Relaxed structures: Fd-3m Si(111) on P-3m1 Tm2O2S(0001)

1 cell of Si(111) on 1 of Tm2O2S(0001), with [01-1] along [11-20]; the film is strained by −3.5% and −3.5% in the plane and +1.9% along its normal. The learned potential PET-MAD placed the film on the substrate, for up to three pairs of terminations. DFT then relaxed up to 6 Å on each side of the interface, with the rest of the substrate held and the rest of the film rigid, and the same atoms of each slab alone.

The interface (HO6S3Si16Tm6), relaxed in r2SCAN+rVV10:
32
Lattice="3.7054 0 0 -1.8527 3.209 0 0 0 60.48" pbc="T T F"
O -0.001 2.14 7.905
Tm 1.851 1.07 8.526
S 3.704 0.001 10.426
Tm -0.002 2.139 12.315
O 1.853 1.07 12.934
O 0 2.139 14.608
Tm 1.853 1.07 15.173
S 0 0 17.008
Tm 0 2.139 18.844
O 1.853 1.07 19.409
O 0 2.139 21.097
Tm 1.856 1.067 21.635
S -1.851 3.207 23.518
Tm 0.001 2.137 25.208
O 1.865 1.061 25.999
Si 1.84 1.071 27.724
Si -0.015 2.142 28.483
Si -0.035 2.154 30.848
Si 3.668 0.016 31.681
Si 3.654 0.022 34.031
Si 1.801 1.091 34.88
Si 1.801 1.091 37.227
Si -0.052 2.161 38.075
Si -0.051 2.161 40.422
Si 3.654 0.022 41.27
Si 3.654 0.022 43.618
Si 1.801 1.091 44.466
Si 1.804 1.097 46.808
Si -0.049 2.167 47.651
Si -0.049 2.175 49.992
Si 3.656 0.035 50.816
H 3.656 0.039 52.31

The strained slab of Fd-3m Si(111) alone (HSi16), relaxed in r2SCAN+rVV10:
17
Lattice="3.7054 0 0 -1.8527 3.209 0 0 0 38.4" pbc="T T F"
Si 1.84 1.061 6.962
Si -0.016 2.132 7.678
Si -0.029 2.135 10.037
Si 1.823 3.206 10.867
Si 1.828 3.202 13.219
Si 1.828 1.063 14.068
Si 1.828 1.063 16.415
Si -0.025 2.132 17.263
Si -0.025 2.132 19.61
Si 1.828 3.202 20.458
Si 1.828 3.202 22.805
Si 1.828 1.063 23.654
Si 1.831 1.068 25.996
Si -0.022 2.138 26.839
Si -0.023 2.146 29.18
Si 3.683 0.006 30.004
H 3.682 0.011 31.498
